Relaxed structures: Im-3m Li(110) on P42/mnm TaO2(100)

5 cells of Li(110) on 3 of TaO2(100), with [1-1-3] along [01-1]; the film is strained by +0.6% and −1.3% in the plane and +0.1% along its normal. The learned potential PET-MAD placed the film on the substrate, for up to three pairs of terminations. DFT then relaxed up to 6 Å on each side of the interface, with the rest of the substrate held and the rest of the film rigid, and the same atoms of each slab alone.

The interface (Li25O30Ta15), relaxed in r2SCAN+rVV10:
70
Lattice="2.8534 4.948 0 -5.7068 4.948 0 0 0 38.4" pbc="T T F"
O -4.277 5.333 7.55
O -1.423 5.333 7.55
O 1.43 5.333 7.55
Ta -2.848 4.895 8.786
Ta 0.005 4.895 8.786
Ta -2.848 9.843 8.786
O -1.424 3.616 9.479
O 1.429 3.616 9.479
O -1.424 8.564 9.479
O -0.004 1.283 10.136
O -2.858 6.231 10.136
O -0.004 6.231 10.136
Ta -1.427 2.454 11.162
Ta -4.281 7.402 11.162
Ta -1.427 7.402 11.162
O -2.858 3.616 12.132
O -0.004 3.616 12.132
O -2.858 8.564 12.132
O -4.283 6.051 12.583
O -1.429 6.051 12.583
O 1.424 6.051 12.583
Ta 0 0 13.628
Ta -2.853 4.948 13.628
Ta 0 4.948 13.628
O -4.271 3.895 14.671
O -1.428 3.851 14.692
O 1.411 3.882 14.68
O -2.817 6.341 15.033
O -0.013 1.448 15.142
O -0.016 6.309 15.068
Ta -1.551 2.425 16.084
Ta -4.109 7.428 16.087
Ta -1.44 7.46 16.125
O -0.01 3.433 17.111
O -2.853 3.572 17.182
O -2.848 8.55 17.249
O -4.212 6.026 17.47
O 1.399 6.004 17.644
O -1.391 6.076 17.608
Ta -0.041 4.849 18.422
Ta -2.822 4.885 18.61
Ta -5.45 5.032 18.671
O -4.248 3.806 19.741
O 1.367 4.38 19.709
O -1.289 5.156 19.986
Li 1.312 2.647 20.457
Li -1.382 7.038 20.601
Li 1.492 5.532 21.204
Li -1.225 3.892 21.321
Li -4.152 4.813 21.314
Li 0.165 1.851 23.464
Li -2.76 2.766 23.676
Li -2.647 5.787 23.706
Li -2.767 8.71 23.721
Li 0.146 4.802 23.88
Li 1.56 2.805 26.185
Li -1.293 3.794 26.185
Li -4.146 4.784 26.185
Li 1.56 5.774 26.185
Li -1.293 6.763 26.185
Li 0.14 1.81 28.602
Li -2.714 2.8 28.602
Li 0.14 4.779 28.602
Li -2.714 5.768 28.602
Li -2.714 8.737 28.602
Li 1.56 2.806 30.965
Li -1.293 3.796 30.965
Li -4.146 4.785 30.965
Li 1.56 5.775 30.965
Li -1.293 6.765 30.965

The strained slab of Im-3m Li(110) alone (Li25), relaxed in r2SCAN+rVV10:
25
Lattice="2.8534 4.948 0 -5.7068 4.948 0 0 0 23.04" pbc="T T F"
Li 1.515 2.801 6.744
Li -1.338 3.791 6.744
Li -4.191 4.78 6.744
Li 1.515 5.77 6.744
Li -1.338 6.76 6.744
Li 0.094 1.807 9.105
Li -2.76 2.797 9.105
Li 0.094 4.776 9.105
Li -2.76 5.765 9.105
Li -2.76 8.734 9.105
Li 1.516 2.798 11.517
Li -1.337 3.788 11.517
Li -4.191 4.778 11.517
Li 1.516 5.767 11.517
Li -1.337 6.757 11.517
Li 0.095 1.803 13.933
Li -2.758 2.793 13.933
Li 0.095 4.772 13.933
Li -2.758 5.762 13.933
Li -2.758 8.731 13.933
Li 1.516 2.8 16.296
Li -1.337 3.789 16.296
Li -4.191 4.779 16.296
Li 1.516 5.769 16.296
Li -1.337 6.758 16.296
